Relaxed surfaces of TiV4C5 (R-3m)

Miller indices refer to the conventional cell with roughly a = 3.0 Å, c = 36.2 Å. A slab's termination, or an adsorbate's site, needn't be the most stable one. Unless it was free, the lattice is the bulk crystal's, which may come from another functional.

A (1 0 -1 10) slab (25 C, 5 Ti and 20 V atoms), relaxed in r2SCAN:
50
Lattice="2.9566 0 0 0 14.7686 0 0 0 23.1391" pbc="T T F"
C 0 2.855 7.33
C 0 5.965 7.304
Ti 1.478 4.393 7.394
C 0 8.887 7.353
C 0 11.815 7.383
C 0 14.716 7.378
V 1.478 1.389 7.544
V 1.478 7.434 7.504
V 1.478 10.355 7.554
V 1.478 13.26 7.561
C 1.478 7.418 9.418
V 0 0.008 9.526
C 1.478 1.429 9.476
V 0 2.886 9.481
C 1.478 4.348 9.461
Ti 0 5.854 9.496
V 0 8.927 9.504
C 1.478 10.353 9.479
V 0 11.766 9.532
C 1.478 13.275 9.48
V 1.478 1.466 11.52
V 1.478 10.374 11.543
C 0 2.903 11.559
V 1.478 4.366 11.596
C 0 5.84 11.587
Ti 1.478 7.37 11.57
C 0 8.9 11.552
C 0 11.836 11.58
V 1.478 13.274 11.619
C 0 14.754 11.57
V 0 2.974 13.607
V 0 5.813 13.635
Ti 0 8.886 13.643
V 0 14.732 13.613
C 1.478 1.465 13.659
C 1.478 4.386 13.66
C 1.478 7.322 13.721
C 1.478 10.392 13.678
V 0 11.853 13.658
C 1.478 13.311 13.663
V 1.478 1.48 15.578
V 1.478 4.385 15.585
V 1.478 7.306 15.635
V 1.478 13.35 15.596
Ti 1.478 10.347 15.745
C 0 0.024 15.761
C 0 2.924 15.756
C 0 5.853 15.786
C 0 8.775 15.836
C 0 11.885 15.809
